Relaxed point defects in Ca3In2P4 (Pnnm)

Each is one defect in a periodic cell, named by the atoms that it adds and removes. Nearby atoms may have rearranged, and its site needn't be the most stable one. Unless it was free, the lattice is the bulk crystal's, which may come from another functional.

One P vacancy (Ca24In16P31, charge -3), relaxed in r2SCAN:
71
Lattice="-6.5208 0 8.3769 -6.5208 0 -8.3769 0 -15.8041 0" pbc="T T T"
P -8.107 -14.677 -6.323
Ca -7.885 -4.829 -6.302
P -4.911 -1.076 -6.281
P -4.83 -5.05 -6.189
Ca -5.127 -11.154 -6.101
Ca -6.461 -15.725 -4.198
Ca -8.405 -12.739 -4.151
In -7.424 -9.287 -4.174
P -4.873 -8.964 -4.174
P -8.192 -6.819 -4.161
In -5.626 -6.468 -4.167
Ca -4.753 -3.033 -4.155
P -8.05 -2.68 -4.191
P -4.93 -13.134 -4.091
P -8.104 -14.72 -2.089
In -4.156 -14.394 -2.058
Ca -5.078 -10.982 -2.103
P -8.199 -10.628 -2.104
P -1.712 -10.63 -2.106
P -4.785 -5.196 -2.063
Ca -8.152 -4.798 -2.114
In -2.337 -1.372 -2.102
In -8.922 -1.331 -2.11
P -4.882 -1.067 -2.071
Ca -9.903 -7.991 -1.976
Ca -3.213 -7.905 -2.042
In -10.764 -14.233 -1.806
P -4.991 -13.073 0
Ca -8.306 -12.734 -0.001
Ca -2.03 -12.664 0
P -11.198 -9.752 0
In -0.659 -9.36 0
In -7.447 -9.293 -0.001
P -4.901 -8.982 -0.001
P -1.478 -6.88 0
P -8.211 -6.795 0
In -11.871 -6.582 0
In -5.675 -6.492 -0.001
Ca -11.269 -3.07 0.001
Ca -4.738 -3.098 -0.001
P -8.088 -2.696 -0.001
P -1.541 -2.688 -0.001
Ca -13.029 -0.034 -0.001
Ca -6.536 -0.022 0
In -10.764 -14.233 1.803
Ca -9.903 -7.989 1.974
Ca -3.213 -7.906 2.042
P -8.103 -14.719 2.088
In -4.156 -14.394 2.058
Ca -5.078 -10.981 2.102
P -8.202 -10.627 2.104
P -1.713 -10.629 2.105
P -4.786 -5.197 2.062
Ca -8.151 -4.797 2.112
In -2.337 -1.372 2.1
In -8.921 -1.33 2.109
P -4.882 -1.067 2.07
P -4.93 -13.131 4.09
Ca -8.406 -12.74 4.15
Ca -6.459 -15.724 4.198
In -7.425 -9.286 4.173
P -4.874 -8.964 4.173
P -8.192 -6.819 4.159
In -5.626 -6.468 4.167
Ca -4.752 -3.033 4.154
P -8.05 -2.68 4.19
Ca -5.134 -11.154 6.101
P -4.831 -5.049 6.19
P -8.107 -14.677 6.322
Ca -7.885 -4.829 6.301
P -4.912 -1.077 6.281

One P vacancy (Ca24In16P31, charge -1), relaxed in r2SCAN:
71
Lattice="-6.5208 0 8.3769 -6.5208 0 -8.3769 0 -15.8041 0" pbc="T T T"
Ca -4.997 -11.057 -6.283
Ca -8.006 -4.799 -6.283
Ca -6.451 -15.78 -4.249
Ca -8.203 -12.73 -4.172
In -7.421 -9.303 -4.202
P -4.886 -9.005 -4.191
P -8.172 -6.824 -4.202
In -5.627 -6.509 -4.19
Ca -4.623 -3.035 -4.247
P -8.038 -2.694 -4.212
P -5.065 -13.072 -4.128
P -8.172 -14.718 -2.054
In -10.729 -14.399 -2.115
In -4.206 -14.398 -2.078
Ca -5.075 -11.004 -2.078
P -8.268 -10.6 -2.097
P -1.746 -10.599 -2.094
Ca -9.799 -7.902 -2.1
Ca -3.279 -7.901 -2.09
P -11.32 -5.203 -2.089
P -4.798 -5.203 -2.102
Ca -8.006 -4.815 -2.128
In -8.884 -1.418 -2.11
In -2.362 -1.419 -2.079
P -4.918 -1.09 -2.082
P -11.58 -13.071 -0.062
P -8.075 -2.798 -0.059
P -5.103 -13.14 0.041
Ca -8.417 -12.651 -0.021
Ca -1.696 -12.73 -0.017
In -7.429 -9.281 -0.002
In -0.901 -9.304 0.013
P -11.407 -9.005 0.001
P -4.89 -8.993 0.003
P -8.185 -6.813 -0.008
P -1.651 -6.824 0.012
In -12.148 -6.509 0
In -5.646 -6.5 -0.006
Ca -4.801 -3.103 -0.013
P -1.52 -2.693 0.024
Ca -6.548 -0.043 0.013
Ca -12.971 -15.776 0.062
Ca -11.144 -3.035 0.057
P -1.648 -14.711 2.095
In -4.177 -14.424 2.095
In -10.224 -14.291 2.099
Ca -5.058 -11.002 2.093
P -8.243 -10.6 2.093
P -1.743 -10.624 2.094
Ca -9.795 -7.911 2.093
Ca -3.282 -7.899 2.093
P -11.325 -5.208 2.093
P -4.812 -5.202 2.093
Ca -8.058 -4.791 2.092
In -2.394 -1.407 2.095
In -8.6 -1.202 2.09
P -4.931 -1.116 2.092
P -11.227 -0.971 2.094
P -5.115 -13.142 4.145
Ca -8.395 -12.651 4.207
In -7.429 -9.28 4.187
P -4.89 -8.992 4.184
P -8.186 -6.811 4.194
In -5.646 -6.501 4.192
Ca -4.805 -3.102 4.2
P -8.074 -2.796 4.243
Ca -6.551 -0.048 4.173
P -8.171 -14.72 6.242
Ca -5.077 -11.003 6.264
Ca -8.004 -4.814 6.315
P -4.92 -1.091 6.27

One In vacancy (Ca24In15P32, charge -3), relaxed in r2SCAN:
71
Lattice="-6.5208 0 8.3769 -6.5208 0 -8.3769 0 -15.8041 0" pbc="T T T"
P -8.092 -14.705 -6.283
Ca -4.995 -11.178 -6.284
Ca -7.968 -4.81 -6.283
P -5.046 -1.345 -6.283
Ca -6.27 -15.632 -4.287
Ca -8.198 -12.733 -4.161
In -7.416 -9.322 -4.186
P -4.883 -9.026 -4.183
P -8.177 -6.823 -4.184
In -5.632 -6.545 -4.179
Ca -4.747 -3.105 -4.193
P -8.085 -2.771 -4.18
P -4.982 -13.002 -4.06
P -8.089 -14.732 -2.115
In -10.652 -14.36 -2.129
In -4.131 -14.361 -2.063
P -8.277 -10.596 -2.085
P -1.757 -10.596 -2.105
Ca -9.796 -7.924 -2.1
Ca -3.275 -7.924 -2.09
P -11.34 -5.214 -2.106
P -4.818 -5.214 -2.083
Ca -8.019 -4.789 -2.079
In -8.851 -1.383 -2.11
In -2.33 -1.384 -2.079
P -4.884 -1.066 -2.082
Ca -5.066 -11.023 -2.043
P -11.501 -13.001 -0.132
P -4.89 -13.074 0.041
Ca -1.684 -12.733 -0.027
In -7.437 -9.313 0.002
In -0.896 -9.322 -0.004
P -11.404 -9.026 -0.006
P -4.895 -8.98 0.022
P -8.191 -6.812 0.008
P -1.656 -6.823 -0.006
In -12.153 -6.545 -0.01
In -5.652 -6.503 0.018
Ca -11.27 -3.105 0.004
Ca -4.714 -3.062 0.001
P -1.565 -2.77 -0.008
P -8.11 -2.682 0.022
Ca -6.512 0 0.047
Ca -12.788 -15.629 0.1
Ca -8.54 -12.819 0.073
P -8.017 -14.697 2.094
In -4.113 -14.408 2.096
Ca -5.04 -11.033 2.094
P -8.254 -10.606 2.095
P -1.731 -10.617 2.093
Ca -9.813 -7.936 2.093
Ca -3.26 -7.908 2.094
P -11.322 -5.278 2.094
P -4.805 -5.195 2.093
Ca -8.09 -4.741 2.093
In -2.255 -1.393 2.094
In -9.103 -1.141 2.094
P -4.808 -1.101 2.093
P -4.897 -13.074 4.146
Ca -8.537 -12.819 4.115
Ca -6.513 -0.001 4.14
In -7.437 -9.313 4.186
P -4.895 -8.98 4.165
P -8.191 -6.812 4.179
In -5.652 -6.503 4.17
Ca -4.71 -3.062 4.186
P -8.11 -2.682 4.164
Ca -5.069 -11.022 6.23
P -8.089 -14.733 6.304
Ca -8.019 -4.789 6.267
P -4.885 -1.066 6.27

One In vacancy (Ca24In15P32, charge -2, atomic moments summing to 0.5 μB), relaxed in r2SCAN:
71
Lattice="-6.5208 0 8.3769 -6.5208 0 -8.3769 0 -15.8041 0" pbc="T T T"
P -8.104 -14.7 -6.283
Ca -4.982 -11.17 -6.283
Ca -7.965 -4.811 -6.284
P -4.982 -1.323 -6.283
Ca -6.28 -15.641 -4.289
Ca -8.195 -12.72 -4.171
In -7.412 -9.315 -4.194
P -4.879 -9.023 -4.187
P -8.173 -6.819 -4.187
In -5.627 -6.542 -4.184
Ca -4.734 -3.115 -4.177
P -8.064 -2.735 -4.196
P -4.958 -13.021 -4.074
P -8.101 -14.726 -2.13
In -10.665 -14.356 -2.129
In -4.144 -14.357 -2.061
Ca -5.071 -11.016 -2.054
P -8.269 -10.595 -2.095
P -1.749 -10.596 -2.095
Ca -9.797 -7.923 -2.102
Ca -3.276 -7.922 -2.088
P -11.34 -5.212 -2.107
P -4.819 -5.211 -2.082
Ca -8.013 -4.802 -2.09
In -8.851 -1.38 -2.122
In -2.33 -1.38 -2.067
P -4.885 -1.065 -2.079
P -11.478 -13.021 -0.115
P -4.97 -13.102 0.048
Ca -8.504 -12.772 0.03
Ca -1.679 -12.72 -0.019
In -7.435 -9.309 -0.001
In -0.892 -9.315 0.004
P -11.401 -9.023 -0.003
P -4.893 -8.982 0.018
P -8.188 -6.813 0.002
P -1.653 -6.82 -0.003
In -12.149 -6.542 -0.005
In -5.649 -6.506 0.017
Ca -11.256 -3.114 -0.012
Ca -4.73 -3.071 0.002
P -8.081 -2.69 0.006
P -1.543 -2.735 0.007
Ca -6.523 -0.001 0.019
Ca -12.799 -15.64 0.101
P -8.128 -14.717 2.093
In -4.118 -14.405 2.094
Ca -5.05 -11.017 2.093
P -8.249 -10.609 2.094
P -1.734 -10.618 2.094
Ca -9.808 -7.931 2.093
Ca -3.263 -7.903 2.094
P -11.315 -5.262 2.094
P -4.807 -5.19 2.094
Ca -8.072 -4.773 2.094
In -2.291 -1.378 2.094
In -9.024 -1.27 2.094
P -4.855 -1.091 2.094
P -4.972 -13.103 4.138
Ca -8.503 -12.773 4.158
In -7.435 -9.309 4.189
P -4.893 -8.983 4.169
P -8.188 -6.813 4.185
In -5.649 -6.506 4.17
Ca -4.73 -3.071 4.186
P -8.082 -2.69 4.181
Ca -6.523 -0.001 4.169
Ca -5.072 -11.017 6.242
P -8.101 -14.727 6.318
Ca -8.013 -4.802 6.278
P -4.885 -1.064 6.267

One interstitial P atom (Ca24In16P33, charge +1), loosely relaxed in r2SCAN:
73
Lattice="-6.5208 0 8.3769 -6.5208 0 -8.3769 0 -15.8041 0" pbc="T T T"
P -8.161 -14.743 -6.264
Ca -5.244 -11.126 -6.285
Ca -8.031 -4.796 -6.266
P -4.931 -1.117 -6.278
P -4.827 -9.014 -4.278
P -5.003 -13.121 -4.19
Ca -8.325 -12.757 -4.164
In -7.372 -9.273 -4.226
P -8.117 -6.804 -4.169
In -5.581 -6.514 -4.225
Ca -4.73 -3.085 -4.199
P -8.073 -2.714 -4.182
Ca -6.548 -0.027 -4.179
Ca -3.251 -7.852 -2.181
P -8.174 -14.718 -2.083
In -10.724 -14.444 -2.089
In -4.176 -14.431 -2.092
Ca -4.93 -11.003 -2.13
P -1.779 -10.665 -2.138
P -8.078 -10.584 -2.103
P -11.249 -5.201 -2.087
P -4.722 -5.193 -2.127
Ca -7.934 -4.786 -2.089
In -8.91 -1.4 -2.092
In -2.389 -1.412 -2.104
P -4.928 -1.104 -2.095
Ca -9.686 -7.889 -2.03
Ca -6.538 -15.801 -0.002
P -11.688 -13.233 -0.001
P -4.978 -13.094 -0.001
Ca -1.817 -12.81 -0.002
Ca -8.372 -12.719 -0.004
P -9.81 -10.049 0.006
In -1.213 -9.38 0
In -7.173 -9.208 -0.005
P -11.653 -8.994 0.002
P -4.662 -8.976 -0.001
P -8.014 -6.769 0
P -1.604 -6.842 -0.001
In -5.48 -6.467 -0.002
In -12.151 -6.39 -0.001
Ca -11.227 -3.076 -0.002
Ca -4.724 -3.07 -0.002
P -8.068 -2.701 -0.002
P -1.575 -2.735 -0.001
Ca -0.047 -0.058 -0.002
Ca -9.689 -7.88 2.029
P -8.174 -14.717 2.079
In -10.723 -14.444 2.086
In -4.176 -14.431 2.09
Ca -4.926 -11.003 2.126
P -1.78 -10.667 2.136
P -8.093 -10.577 2.092
P -11.251 -5.2 2.085
P -4.723 -5.195 2.124
Ca -7.933 -4.783 2.087
In -8.91 -1.4 2.088
In -2.389 -1.412 2.102
P -4.928 -1.103 2.093
Ca -3.251 -7.854 2.179
P -5.005 -13.12 4.186
Ca -8.329 -12.757 4.16
In -7.376 -9.272 4.221
P -8.117 -6.802 4.167
In -5.58 -6.515 4.224
Ca -4.731 -3.086 4.196
P -8.072 -2.713 4.18
Ca -6.548 -0.026 4.175
P -4.831 -9.016 4.274
P -8.161 -14.743 6.259
Ca -5.244 -11.125 6.283
Ca -8.03 -4.795 6.264
P -4.931 -1.117 6.275

One interstitial P atom (Ca24In16P33, charge +3), loosely relaxed in r2SCAN:
73
Lattice="-6.5208 0 8.3769 -6.5208 0 -8.3769 0 -15.8041 0" pbc="T T T"
P -8.103 -14.698 -6.269
Ca -8.046 -4.767 -6.257
Ca -5.466 -11.041 -5.963
Ca -6.499 -15.786 -4.178
In -7.409 -9.188 -4.165
P -4.856 -8.921 -4.214
P -8.176 -6.752 -4.172
In -5.627 -6.445 -4.18
Ca -4.733 -3.046 -4.18
P -8.043 -2.689 -4.171
P -4.945 -13.114 -4.129
Ca -8.346 -12.72 -4.144
P -8.122 -10.566 -2.152
P -8.11 -14.707 -2.079
In -4.115 -14.43 -2.057
In -10.618 -14.347 -2.074
Ca -4.939 -10.939 -2.112
P -1.777 -10.623 -2.123
Ca -9.771 -7.925 -2.115
Ca -3.279 -7.826 -2.1
P -11.272 -5.211 -2.09
P -4.761 -5.172 -2.084
Ca -7.997 -4.779 -2.08
In -8.867 -1.38 -2.092
In -2.342 -1.386 -2.097
P -4.877 -1.078 -2.087
P -11.403 -0.998 -2.048
Ca -7.802 -12.733 -0.082
In -7.321 -9.22 -0.081
P -4.886 -13.062 0.016
Ca -1.851 -12.738 0.023
In -1.003 -9.392 0.012
P -11.401 -9.266 0.018
P -4.815 -8.953 0.02
P -1.526 -6.89 0.007
P -8.161 -6.798 -0.015
In -5.614 -6.461 0.012
In -12.143 -6.317 0.01
Ca -4.712 -3.073 0.011
Ca -11.174 -3.028 0.006
P -8.047 -2.688 0.005
P -1.537 -2.703 0.014
Ca -6.506 -0.078 0.007
Ca -0.079 -0.118 0.032
P -11.497 -12.826 0.125
P -10.074 -11.031 0.222
P -8.373 -10.6 1.955
P -8.101 -14.676 2.067
In -4.126 -14.437 2.101
Ca -4.825 -10.971 2.094
P -1.809 -10.583 2.148
Ca -9.787 -7.861 2.061
Ca -3.271 -7.82 2.128
P -11.271 -5.176 2.093
P -4.772 -5.174 2.107
Ca -7.991 -4.775 2.081
In -8.849 -1.369 2.105
In -2.36 -1.388 2.129
P -4.895 -1.083 2.115
P -11.394 -1.033 2.089
In -10.618 -14.39 2.151
Ca -6.499 -15.767 4.199
P -4.958 -13.092 4.172
Ca -8.359 -12.735 4.178
In -7.52 -9.233 4.178
P -4.965 -8.97 4.16
P -8.196 -6.768 4.172
In -5.659 -6.466 4.183
Ca -4.759 -3.047 4.21
P -8.031 -2.686 4.194
Ca -5.326 -11.035 6.062
P -8.083 -14.691 6.309
Ca -8.064 -4.776 6.273

One interstitial P atom (Ca24In16P33, charge -1), loosely relaxed in r2SCAN:
73
Lattice="-6.5208 0 8.3769 -6.5208 0 -8.3769 0 -15.8041 0" pbc="T T T"
Ca -8.059 -4.825 -6.299
Ca -8.141 -12.683 -4.296
Ca -6.534 -0.04 -4.26
P -4.956 -13.088 -4.215
In -7.467 -9.289 -4.244
P -4.928 -8.921 -4.21
P -8.223 -6.794 -4.178
In -5.694 -6.462 -4.189
Ca -4.727 -3.089 -4.202
P -8.082 -2.73 -4.198
In -10.526 -14.448 -2.274
P -8.022 -14.747 -2.158
P -1.655 -14.712 -2.085
In -4.205 -14.426 -2.14
Ca -5.052 -10.927 -2.14
P -8.226 -10.611 -2.125
P -1.87 -10.541 -2.145
Ca -9.825 -7.903 -2.082
Ca -3.287 -7.887 -2.09
P -11.357 -5.154 -2.085
P -4.841 -5.167 -2.097
Ca -8.054 -4.808 -2.096
In -8.874 -1.408 -2.105
P -11.42 -1.063 -2.076
P -4.903 -1.105 -2.116
In -2.35 -1.384 -2.049
Ca -12.907 -15.372 0.028
P -10.81 -13.209 -0.031
P -5.074 -13.105 -0.021
Ca -8.018 -12.736 -0.022
Ca -2.22 -12.68 -0.041
In -7.453 -9.279 -0.032
P -4.923 -8.961 -0.01
P -11.426 -8.914 0.032
P -8.196 -6.791 -0.004
P -1.676 -6.845 0.006
In -12.21 -6.479 -0.007
In -5.657 -6.487 -0.011
Ca -4.73 -3.101 -0.005
Ca -11.401 -3.029 0.001
P -8.061 -2.719 -0.01
P -1.574 -2.736 0.008
Ca -6.519 -0.086 -0.023
In -0.897 -9.439 0.06
P -12.684 -12.312 0.442
P -7.987 -14.76 2.133
P -1.719 -14.753 2.092
In -4.248 -14.429 2.119
Ca -11.115 -10.927 2.136
Ca -5.047 -10.919 2.141
P -8.161 -10.61 2.099
P -2.045 -10.508 2.132
Ca -3.328 -7.872 2.104
Ca -9.838 -7.764 2.089
P -4.86 -5.174 2.102
P -11.384 -5.147 2.093
Ca -7.97 -4.785 2.092
In -8.85 -1.417 2.094
In -2.391 -1.406 2.08
P -11.403 -1.061 2.079
P -4.943 -1.122 2.102
In -10.487 -14.464 2.217
P -5.025 -13.079 4.194
Ca -8.177 -12.713 4.224
In -7.476 -9.249 4.206
P -4.945 -8.959 4.249
P -8.216 -6.758 4.185
In -5.672 -6.484 4.221
Ca -4.755 -3.092 4.209
P -8.077 -2.717 4.211
Ca -6.526 -0.043 4.25
Ca -8.06 -4.816 6.315
Ca -5.134 -11.025 6.413

One interstitial P atom (Ca24In16P33, charge -3), loosely relaxed in r2SCAN:
73
Lattice="-6.5208 0 8.3769 -6.5208 0 -8.3769 0 -15.8041 0" pbc="T T T"
Ca -8.055 -4.821 -6.303
Ca -6.512 -15.79 -4.265
Ca -8.187 -12.702 -4.237
In -7.482 -9.298 -4.22
P -4.949 -8.92 -4.19
P -8.233 -6.787 -4.177
In -5.7 -6.462 -4.189
Ca -4.743 -3.05 -4.232
P -8.047 -2.738 -4.194
P -5.281 -12.977 -3.987
In -10.547 -14.44 -2.35
P -8.024 -14.786 -2.156
P -1.674 -14.713 -2.117
In -4.241 -14.384 -2.136
Ca -5.072 -10.925 -2.09
P -8.318 -10.561 -2.098
P -1.934 -10.545 -2.148
Ca -9.841 -7.89 -2.072
Ca -3.303 -7.89 -2.079
P -11.365 -5.171 -2.082
P -4.851 -5.163 -2.097
Ca -8.059 -4.787 -2.094
In -8.874 -1.413 -2.095
In -2.341 -1.382 -2.069
P -4.887 -1.101 -2.122
Ca -11.483 -11.073 -1.995
P -10.716 -13.273 -0.107
Ca -12.835 -15.304 0.021
P -5.033 -13.084 -0.005
Ca -7.992 -12.769 -0.001
Ca -2.177 -12.709 -0.033
In -0.887 -9.477 0.027
In -7.495 -9.265 -0.014
P -11.431 -8.95 0.049
P -4.964 -8.935 0.01
P -8.229 -6.76 0.008
P -1.673 -6.85 0.002
In -12.201 -6.505 0.007
In -5.689 -6.466 -0.004
Ca -4.684 -3.091 -0.012
Ca -11.397 -2.978 0.029
P -1.552 -2.756 -0.014
P -8.086 -2.737 0.003
Ca -6.517 -0.119 -0.039
P -12.605 -12.365 0.31
P -7.802 -14.793 2.108
P -1.736 -14.76 2.083
In -4.289 -14.445 2.083
Ca -5.043 -10.932 2.118
P -8.222 -10.582 2.108
P -2.019 -10.513 2.131
Ca -3.321 -7.881 2.095
Ca -9.841 -7.828 2.106
P -11.382 -5.161 2.095
P -4.861 -5.177 2.099
Ca -8.017 -4.767 2.102
In -2.361 -1.425 2.071
In -8.847 -1.348 2.073
P -4.903 -1.155 2.088
P -11.369 -1.001 2.093
Ca -11.191 -11.046 2.22
In -10.406 -14.291 2.332
P -5.081 -13.043 4.109
Ca -8.143 -12.745 4.159
In -7.467 -9.275 4.226
P -4.938 -8.963 4.24
P -8.218 -6.773 4.19
In -5.675 -6.49 4.214
Ca -4.732 -3.095 4.202
P -8.079 -2.718 4.187
Ca -6.499 -0.075 4.228
Ca -8.043 -4.811 6.304
P -4.9 -1.097 6.28

One interstitial P atom (Ca24In16P33, charge +2, atomic moments summing to 0.5 μB), loosely relaxed in r2SCAN:
73
Lattice="-6.5208 0 8.3769 -6.5208 0 -8.3769 0 -15.8041 0" pbc="T T T"
P -8.132 -14.696 -6.266
Ca -8.073 -4.766 -6.254
P -4.925 -1.043 -6.283
Ca -5.348 -11.022 -5.982
Ca -6.543 -15.772 -4.159
In -7.383 -9.2 -4.153
P -4.832 -8.914 -4.192
P -8.139 -6.746 -4.162
In -5.598 -6.445 -4.177
Ca -4.752 -3.042 -4.179
P -8.07 -2.678 -4.169
P -4.994 -13.112 -4.136
Ca -8.349 -12.697 -4.136
In -10.702 -14.382 -2.097
In -4.145 -14.421 -2.072
Ca -4.931 -10.923 -2.099
P -8.078 -10.553 -2.103
P -1.745 -10.583 -2.135
Ca -9.713 -7.933 -2.066
Ca -3.211 -7.848 -2.106
P -11.227 -5.185 -2.075
P -4.733 -5.16 -2.084
Ca -7.99 -4.779 -2.069
In -8.902 -1.362 -2.086
In -2.381 -1.378 -2.104
P -4.92 -1.074 -2.085
P -8.176 -14.671 -2.044
P -4.903 -13.054 0.008
P -11.795 -13.011 0.011
Ca -7.813 -12.656 0.009
Ca -1.862 -12.722 0.008
P -10.345 -11.354 0.022
P -11.353 -9.369 0.012
In -0.913 -9.396 0.009
In -7.291 -9.234 0.006
P -4.766 -8.933 0.007
P -1.491 -6.887 0.009
P -8.122 -6.792 0.009
In -5.576 -6.465 0.007
In -12.129 -6.277 0.011
Ca -4.727 -3.062 0.008
Ca -11.188 -3.016 0.011
P -8.074 -2.673 0.008
P -1.561 -2.695 0.008
Ca -0.099 -0.089 0.01
Ca -6.542 -0.049 0.007
P -8.172 -14.671 2.062
In -10.698 -14.381 2.119
In -4.147 -14.421 2.09
Ca -4.93 -10.92 2.115
P -8.065 -10.554 2.121
Ca -9.71 -7.945 2.085
Ca -3.211 -7.848 2.121
P -11.224 -5.187 2.095
P -4.733 -5.16 2.099
Ca -7.997 -4.78 2.086
In -8.901 -1.362 2.102
In -2.38 -1.377 2.121
P -4.919 -1.074 2.101
P -1.754 -10.581 2.154
Ca -6.542 -15.777 4.177
P -4.995 -13.11 4.155
Ca -8.335 -12.695 4.155
In -7.376 -9.201 4.176
P -4.828 -8.91 4.209
P -8.138 -6.749 4.178
In -5.598 -6.443 4.193
Ca -4.751 -3.043 4.197
P -8.069 -2.678 4.186
Ca -5.323 -11.017 6.004
P -8.13 -14.697 6.282
Ca -8.067 -4.768 6.27
P -4.927 -1.045 6.302

One interstitial P atom (Ca24In16P33, charge -2, atomic moments summing to 0.4 μB), loosely relaxed in r2SCAN:
73
Lattice="-6.5208 0 8.3769 -6.5208 0 -8.3769 0 -15.8041 0" pbc="T T T"
Ca -8.061 -4.818 -6.299
Ca -8.147 -12.699 -4.27
Ca -6.52 -0.025 -4.255
In -7.481 -9.289 -4.237
P -4.944 -8.925 -4.206
P -8.233 -6.787 -4.18
In -5.702 -6.464 -4.192
Ca -4.74 -3.072 -4.211
P -8.064 -2.729 -4.196
P -5.062 -13.064 -4.139
In -10.528 -14.441 -2.313
P -8.009 -14.761 -2.158
P -1.666 -14.718 -2.09
In -4.219 -14.418 -2.122
Ca -5.045 -10.933 -2.127
P -8.272 -10.594 -2.115
P -1.929 -10.531 -2.138
Ca -9.836 -7.882 -2.08
Ca -3.308 -7.878 -2.09
P -11.363 -5.164 -2.084
P -4.856 -5.166 -2.095
Ca -8.053 -4.793 -2.093
In -8.867 -1.407 -2.099
In -2.348 -1.389 -2.052
P -11.412 -1.079 -2.087
P -4.9 -1.109 -2.11
Ca -12.864 -15.334 0.021
P -10.743 -13.254 -0.048
P -5.052 -13.098 -0.012
Ca -8 -12.75 -0.004
Ca -2.191 -12.697 -0.025
In -0.905 -9.436 0.03
In -7.476 -9.276 -0.021
P -4.947 -8.953 -0.005
P -11.436 -8.927 0.031
P -8.216 -6.776 0.002
P -1.681 -6.841 0.003
In -12.207 -6.486 0.003
In -5.678 -6.478 -0.005
Ca -4.711 -3.092 -0.002
Ca -11.399 -3.003 0.009
P -8.072 -2.723 -0.004
P -1.561 -2.746 0.002
Ca -6.525 -0.094 -0.016
P -12.633 -12.346 0.304
P -7.944 -14.775 2.143
P -1.717 -14.753 2.093
In -4.256 -14.429 2.11
Ca -11.189 -10.978 2.145
Ca -5.043 -10.925 2.128
P -8.206 -10.595 2.107
P -2.024 -10.51 2.125
Ca -3.329 -7.875 2.098
Ca -9.839 -7.804 2.097
P -11.382 -5.156 2.096
P -4.863 -5.175 2.101
Ca -8.004 -4.777 2.098
In -8.851 -1.402 2.092
In -2.376 -1.412 2.074
P -4.925 -1.127 2.1
P -11.388 -1.042 2.088
In -10.467 -14.406 2.27
P -5.063 -13.051 4.148
Ca -8.141 -12.719 4.221
In -7.475 -9.264 4.224
P -4.944 -8.958 4.243
P -8.22 -6.766 4.188
In -5.677 -6.485 4.216
Ca -4.743 -3.088 4.208
P -8.076 -2.718 4.206
Ca -6.52 -0.058 4.246
Ca -8.048 -4.811 6.309
Ca -4.98 -11.047 6.391

One interstitial Ca atom (Ca25In16P32, charge +2), relaxed in r2SCAN:
73
Lattice="-6.5208 0 8.3769 -6.5208 0 -8.3769 0 -15.8041 0" pbc="T T T"
P -8.137 -14.711 -6.265
Ca -5.032 -10.951 -6.299
Ca -8.031 -4.867 -6.313
P -7.969 -2.767 -4.284
Ca -8.204 -12.663 -4.206
In -7.409 -9.287 -4.192
P -4.871 -8.987 -4.192
P -8.168 -6.815 -4.191
In -5.629 -6.515 -4.19
Ca -4.834 -3.138 -4.177
Ca -6.518 0.001 -4.192
P -5.065 -13.035 -4.099
In -10.727 -14.286 -2.333
In -8.826 -1.516 -2.333
P -8.172 -14.753 -2.113
In -4.145 -14.401 -2.084
Ca -5.008 -10.934 -2.07
P -8.228 -10.609 -2.098
P -1.704 -10.615 -2.094
Ca -9.78 -7.901 -2.102
Ca -3.259 -7.901 -2.104
P -11.331 -5.194 -2.098
P -4.814 -5.186 -2.094
Ca -8.007 -4.853 -2.084
In -2.37 -1.402 -2.084
P -4.899 -1.091 -2.117
P -11.382 -1.049 -2.111
Ca -6.409 -15.791 -0.002
P -11.408 -13.181 -0.003
P -4.988 -13.1 -0.002
Ca -1.786 -12.691 -0.003
Ca -8.18 -12.632 -0.002
In -7.412 -9.28 -0.003
In -0.889 -9.301 -0.003
P -11.387 -8.988 -0.003
P -4.871 -8.965 -0.003
P -8.172 -6.814 -0.003
P -1.647 -6.837 -0.003
In -12.148 -6.522 -0.003
In -5.628 -6.501 -0.002
Ca -11.382 -3.172 -0.003
Ca -4.738 -3.11 -0.003
P -1.525 -2.701 -0.002
P -8.144 -2.622 -0.003
Ca -9.778 -0.001 -0.002
Ca -0.106 -0.007 -0.002
P -8.172 -14.753 2.108
In -4.145 -14.401 2.079
Ca -5.008 -10.934 2.065
P -8.228 -10.609 2.093
P -1.703 -10.615 2.088
Ca -9.78 -7.901 2.096
Ca -3.259 -7.901 2.098
P -11.331 -5.194 2.093
P -4.814 -5.186 2.088
Ca -8.006 -4.852 2.078
In -2.371 -1.401 2.078
P -4.899 -1.091 2.112
P -11.382 -1.05 2.107
In -10.727 -14.287 2.327
In -8.826 -1.515 2.327
P -5.066 -13.035 4.094
Ca -8.204 -12.664 4.201
In -7.409 -9.287 4.187
P -4.871 -8.986 4.186
P -8.168 -6.815 4.185
In -5.63 -6.515 4.185
Ca -4.833 -3.138 4.172
Ca -6.517 0.001 4.187
P -7.969 -2.767 4.278
P -8.137 -14.711 6.261
Ca -5.033 -10.95 6.293
Ca -8.031 -4.867 6.308
